Relaxed crystal structures

LaNi5 (P6/mmm), relaxed in PBEsol:
{"group": "P6/mmm", "cell": {"a": 4.916, "c": 3.92}, "sites": [["La", "1a", 0, 0, 0], ["Ni", "2c", "1/3", "2/3", 0], ["Ni", "3g", 0.5, 0, 0.5]]}

LaNi2Ru3 (P6/mmm), relaxed in PBEsol:
{"group": "P6/mmm", "cell": {"a": 5.114, "c": 4.14}, "sites": [["La", "1a", 0, 0, 0], ["Ni", "2c", "1/3", "2/3", 0], ["Ru", "3g", 0.5, 0, 0.5]]}

La3Y4Ni3 (P63mc), relaxed in PBEsol:
{"group": "P6_3mc", "cell": {"a": 9.594, "c": 6.324}, "sites": [["Y", "2b", "1/3", "2/3", 0.035], ["La", "6c", 0.1298, 0.8702, 0.2612], ["Y", "6c", 0.5412, 0.4588, 0.0699], ["Ni", "6c", 0.8112, 0.1888, 0.3082]]}
